Relaxed crystal structures

Fe9Rh3Si4 (P-43m), relaxed in PBE:
{"group": "P-43m", "cell": {"a": 5.745}, "sites": [["Fe", "1a", 0, 0, 0], ["Rh", "3c", 0, 0.5, 0.5], ["Fe", "1b", 0.5, 0.5, 0.5], ["Fe", "3d", 0.5, 0, 0], ["Fe", "4e", 0.2398, 0.2398, 0.2398], ["Si", "4e", 0.7517, 0.7517, 0.7517]]}
